Relaxed point defects in Ca3Cu3Ga8 (Immm)

Each is one defect in a periodic cell, named by the atoms that it adds and removes. Nearby atoms may have rearranged, and its site needn't be the most stable one. Unless it was free, the lattice is the bulk crystal's, which may come from another functional.

One interstitial H atom (Ca9Cu9Ga24H), relaxed in r2SCAN with the lattice free:
43
Lattice="0 9.5642 0 -6.3553 -4.7821 6.1565 6.3553 4.7821 6.1565" pbc="T T T"
Ga 0.044 2.709 1.591
Ga 0.044 6.802 1.591
Ca -2.087 4.756 2.414
Ca 2.142 4.756 2.398
Ca 0.021 9.538 3.747
Ga -4.203 3.449 4.181
Ga 0.029 3.441 4.188
Ga 4.259 3.434 4.186
Ga -4.203 6.062 4.181
Ga 0.029 6.07 4.188
Ga 4.259 6.077 4.186
Ga -2.097 1.992 4.603
Ga 2.137 1.996 4.583
Ga -2.097 7.519 4.603
Ga 2.137 7.515 4.583
Cu -4.226 -1.926 6.155
Cu -2.077 -0.027 6.155
Cu -4.226 1.872 6.155
Cu 0.015 1.862 6.155
Ca -6.325 4.756 6.155
Ca -2.088 4.756 6.155
Ca 2.14 4.756 6.155
Cu 0.015 7.649 6.155
Cu 4.277 7.672 6.155
Cu 2.025 9.538 6.155
H 4.519 9.538 6.155
Cu 6.335 9.538 6.155
Cu 4.277 11.403 6.155
Ga -2.097 1.992 7.707
Ga 2.137 1.996 7.727
Ga -2.097 7.519 7.707
Ga 2.137 7.515 7.727
Ga -4.203 3.449 8.129
Ga 0.029 3.441 8.123
Ga 4.259 3.434 8.125
Ga -4.203 6.062 8.129
Ga 0.029 6.07 8.123
Ga 4.259 6.077 8.125
Ca 0.021 9.538 8.563
Ca -2.087 4.756 9.896
Ca 2.142 4.756 9.913
Ga 0.044 2.709 10.719
Ga 0.044 6.802 10.719
